Relaxed point defects in GeSe (Ama2)

Each is one defect in a periodic cell, named by the atoms that it adds and removes. Nearby atoms may have rearranged, and its site needn't be the most stable one. Unless it was free, the lattice is the bulk crystal's, which may come from another functional.

One Se vacancy (Ge30Se29), relaxed in r2SCAN+D4:
59
Lattice="0 11.3061 0 -11.5049 0 0 11.5049 -16.9592 11.2052" pbc="T T T"
Se -2.849 4.062 0.1
Ge -6.773 1.562 0.401
Ge -10.574 1.518 0.452
Ge -2.903 1.531 0.524
Ge -8.64 9.848 0.499
Ge -0.948 9.847 0.515
Ge -4.808 9.851 0.517
Se -8.665 1.638 2.113
Se -6.731 -1.688 2.205
Se 0.966 -1.685 2.211
Se -2.881 -1.646 2.227
Se -4.882 1.671 2.161
Se -0.938 1.766 2.241
Ge -1.32 4.257 2.357
Ge -5.089 4.145 2.647
Ge 0.963 7.107 2.746
Ge -6.747 -4.163 2.764
Ge -2.881 -4.113 2.782
Ge 2.201 3.706 3.449
Se -3.021 4.069 4.222
Se -4.816 -3.934 4.461
Se -0.949 -3.949 4.465
Se 2.852 -3.95 4.48
Se 4.576 3.935 4.458
Ge 1.23 1.535 4.873
Ge -2.815 1.607 4.85
Ge -4.809 -1.444 4.974
Ge -0.937 -1.426 4.958
Ge 2.821 -1.421 4.983
Ge 4.834 1.494 5.047
Se -0.838 -9.39 6.436
Se 6.802 -9.539 6.65
Se -2.879 -1.591 6.662
Se 0.934 -1.618 6.704
Se 4.798 -1.618 6.716
Se 2.925 -9.697 6.788
Ge 2.854 -7.218 7.147
Ge 6.72 -7.068 7.173
Ge -0.927 -6.997 7.175
Ge -2.883 -4.056 7.225
Ge 0.926 -4.097 7.213
Ge 4.794 -4.091 7.26
Se 0.949 -7.294 8.907
Se 4.792 -7.239 8.876
Se 8.653 -7.235 8.881
Se -0.987 -3.889 8.937
Se 2.861 -3.93 8.933
Se 6.731 -3.882 8.999
Ge 2.828 -12.753 9.409
Ge 0.936 -9.764 9.423
Ge 4.811 -9.718 9.409
Ge 8.649 -9.718 9.405
Ge -0.936 -12.72 9.495
Ge 6.622 -12.721 9.487
Se 2.879 -9.58 11.1
Se 6.734 -9.56 11.122
Se 0.974 -12.947 11.159
Se 4.731 -12.903 11.163
Se 10.533 -9.575 11.157
